Relaxed crystal structures

GdCdPb2 (P4/mmm), relaxed in r2SCAN:
{"group": "P4/mmm", "cell": {"a": 4.872, "c": 4.509}, "sites": [["Gd", "1a", 0, 0, 0], ["Cd", "1c", 0.5, 0.5, 0], ["Pb", "2e", 0, 0.5, 0.5]]}
